Relaxed structures: Fm-3m CaO(100) on Fd-3m Si(100)

5 cells of CaO(100) on 4 of Si(100), with [031] along [011]; the film is strained by +1.4% and +1.4% in the plane and −0.4% along its normal. The learned potential PET-MAD placed the film on the substrate, for up to three pairs of terminations. DFT then relaxed up to 6 Å on each side of the interface, with the rest of the substrate held and the rest of the film rigid, and the same atoms of each slab alone.

The interface (40 Ca, 8 H, 40 O and 68 Si atoms), relaxed in r2SCAN+rVV10:
156
Lattice="7.6806 0 0 0 7.6806 0 0 0 56" pbc="T T F"
H 1.923 1.66 6.997
H 5.763 1.66 6.997
H 1.923 5.5 6.997
H 5.763 5.5 6.997
H 1.915 3.691 8.147
H 5.755 3.691 8.147
H 1.915 7.531 8.147
H 5.755 7.531 8.147
Si 1.92 2.223 8.371
Si 5.76 2.223 8.371
Si 1.92 6.063 8.371
Si 5.76 6.063 8.371
Si 3.839 1.895 9.662
Si 7.679 1.895 9.662
Si 3.839 5.736 9.662
Si 7.679 5.736 9.662
Si 0 3.818 11.018
Si 3.841 3.818 11.018
Si 0 7.658 11.018
Si 3.841 7.658 11.018
Si 1.92 0.002 12.374
Si 5.76 0.002 12.374
Si 1.92 3.842 12.374
Si 5.76 3.842 12.374
Si 1.92 1.92 13.729
Si 5.76 1.92 13.729
Si 1.92 5.76 13.729
Si 5.76 5.76 13.729
Si 0 1.92 15.087
Si 3.84 1.92 15.087
Si 0 5.76 15.087
Si 3.84 5.76 15.087
Si 0 0 16.445
Si 3.84 0 16.445
Si 0 3.84 16.445
Si 3.84 3.84 16.445
Si 1.92 0 17.802
Si 5.76 0 17.802
Si 1.92 3.84 17.802
Si 5.76 3.84 17.802
Si 1.92 1.92 19.16
Si 5.76 1.92 19.16
Si 1.92 5.76 19.16
Si 5.76 5.76 19.16
Si 0 1.92 20.518
Si 3.84 1.92 20.518
Si 0 5.76 20.518
Si 3.84 5.76 20.518
Si 0 0 21.875
Si 3.84 0 21.875
Si 0 3.84 21.875
Si 3.84 3.84 21.875
Si 1.92 0 23.233
Si 5.76 0 23.233
Si 1.92 3.84 23.233
Si 5.76 3.84 23.233
Si 1.92 1.92 24.591
Si 5.76 1.92 24.591
Si 1.92 5.76 24.591
Si 5.76 5.76 24.591
Si 3.874 1.894 25.903
Si 7.647 5.787 25.903
Si 7.644 1.907 26.017
Si 3.877 5.772 26.017
Si 3.899 3.752 27.285
Si 7.622 3.926 27.284
Si 3.906 0.076 27.368
Si 7.613 7.604 27.369
Si 1.92 3.84 28.501
Si 1.919 0 28.582
Si 5.761 3.84 28.801
Si 5.759 -0.001 28.942
Si 1.473 1.957 29.786
Si 2.367 5.723 29.786
Si 6.717 2.005 30.085
Si 4.802 5.673 30.085
O 6.425 2.188 31.781
O 5.093 5.489 31.782
Ca 3.866 2.926 31.895
Ca 7.649 4.751 31.896
Ca 5.758 7.679 32.378
Ca 1.191 1.435 32.536
Ca 2.643 6.241 32.537
O 3.492 0.752 32.6
O 1.918 3.839 32.637
O 0.343 6.924 32.6
Ca 3.493 0.809 34.849
O 4.279 3.096 34.845
Ca 1.917 3.838 34.836
O 7.236 4.58 34.845
Ca 0.342 6.867 34.849
O 5.758 7.678 34.769
O 1.095 1.539 34.852
Ca 6.508 2.352 34.855
Ca 5.007 5.324 34.855
O 2.739 6.137 34.852
O 3.453 0.765 37.208
Ca 1.149 1.534 37.208
O 6.525 2.302 37.208
Ca 4.221 3.07 37.208
O 1.917 3.838 37.208
Ca 7.293 4.606 37.208
O 4.989 5.374 37.208
Ca 2.685 6.142 37.208
O 0.381 6.91 37.208
Ca 5.757 7.678 37.208
Ca 3.453 0.765 39.595
O 1.149 1.534 39.595
Ca 6.525 2.302 39.595
O 4.221 3.07 39.595
Ca 1.917 3.838 39.595
O 7.293 4.606 39.595
Ca 4.989 5.374 39.595
O 2.685 6.142 39.595
Ca 0.381 6.91 39.595
O 5.757 7.678 39.595
O 3.453 0.765 41.982
Ca 1.149 1.534 41.982
O 6.525 2.302 41.982
Ca 4.221 3.07 41.982
O 1.917 3.838 41.982
Ca 7.293 4.606 41.982
O 4.989 5.374 41.982
Ca 2.685 6.142 41.982
O 0.381 6.91 41.982
Ca 5.757 7.678 41.982
Ca 3.453 0.765 44.369
O 1.149 1.534 44.369
Ca 6.525 2.302 44.369
O 4.221 3.07 44.369
Ca 1.917 3.838 44.369
O 7.293 4.606 44.369
Ca 4.989 5.374 44.369
O 2.685 6.142 44.369
Ca 0.381 6.91 44.369
O 5.757 7.678 44.369
O 3.451 0.765 46.739
Ca 1.151 1.533 46.747
O 6.524 2.301 46.739
Ca 4.223 3.069 46.747
O 1.915 3.837 46.739
Ca 7.295 4.605 46.747
O 4.988 5.373 46.739
Ca 2.687 6.141 46.747
O 0.379 6.91 46.739
Ca 5.759 7.678 46.747
Ca 3.455 0.763 49.093
O 1.148 1.531 49.067
Ca 6.527 2.299 49.093
O 4.22 3.067 49.067
Ca 1.919 3.835 49.093
O 7.293 4.603 49.067
Ca 4.991 5.371 49.093
O 2.684 6.139 49.067
Ca 0.382 6.907 49.093
O 5.756 7.675 49.067

The strained slab of Fm-3m CaO(100) alone (40 Ca and 40 O atoms), relaxed in r2SCAN+rVV10:
80
Lattice="7.6806 0 0 0 7.6806 0 0 0 30.24" pbc="T T F"
O 3.45 0.764 6.844
Ca 1.146 1.532 6.825
O 6.522 2.3 6.844
Ca 4.219 3.068 6.825
O 1.914 3.837 6.844
Ca 7.291 4.605 6.825
O 4.986 5.373 6.844
Ca 2.683 6.141 6.825
O 0.378 6.909 6.844
Ca 5.755 7.677 6.825
Ca 3.45 0.765 9.167
O 1.146 1.533 9.157
Ca 6.522 2.301 9.167
O 4.218 3.069 9.157
Ca 1.914 3.837 9.167
O 7.29 4.605 9.157
Ca 4.986 5.373 9.167
O 2.682 6.141 9.157
Ca 0.378 6.909 9.167
O 5.754 7.677 9.157
O 3.45 0.765 11.54
Ca 1.146 1.533 11.54
O 6.522 2.301 11.54
Ca 4.218 3.07 11.54
O 1.914 3.838 11.54
Ca 7.29 4.606 11.54
O 4.986 5.374 11.54
Ca 2.682 6.142 11.54
O 0.378 6.91 11.54
Ca 5.754 7.678 11.54
Ca 3.45 0.765 13.927
O 1.146 1.533 13.927
Ca 6.522 2.301 13.927
O 4.218 3.07 13.927
Ca 1.914 3.838 13.927
O 7.29 4.606 13.927
Ca 4.986 5.374 13.927
O 2.682 6.142 13.927
Ca 0.378 6.91 13.927
O 5.754 7.678 13.927
O 3.45 0.765 16.314
Ca 1.146 1.533 16.314
O 6.522 2.301 16.314
Ca 4.218 3.07 16.314
O 1.914 3.838 16.314
Ca 7.29 4.606 16.314
O 4.986 5.374 16.314
Ca 2.682 6.142 16.314
O 0.378 6.91 16.314
Ca 5.754 7.678 16.314
Ca 3.45 0.765 18.701
O 1.146 1.533 18.701
Ca 6.522 2.301 18.701
O 4.218 3.07 18.701
Ca 1.914 3.838 18.701
O 7.29 4.606 18.701
Ca 4.986 5.374 18.701
O 2.682 6.142 18.701
Ca 0.378 6.91 18.701
O 5.754 7.678 18.701
O 3.449 0.765 21.071
Ca 1.148 1.533 21.079
O 6.521 2.301 21.071
Ca 4.22 3.069 21.079
O 1.912 3.837 21.071
Ca 7.292 4.605 21.079
O 4.985 5.373 21.071
Ca 2.684 6.141 21.079
O 0.376 6.909 21.071
Ca 5.756 7.677 21.079
Ca 3.452 0.763 23.425
O 1.145 1.531 23.398
Ca 6.524 2.299 23.425
O 4.217 3.067 23.398
Ca 1.916 3.835 23.425
O 7.29 4.603 23.398
Ca 4.988 5.371 23.425
O 2.681 6.139 23.398
Ca 0.379 6.907 23.425
O 5.753 7.675 23.398
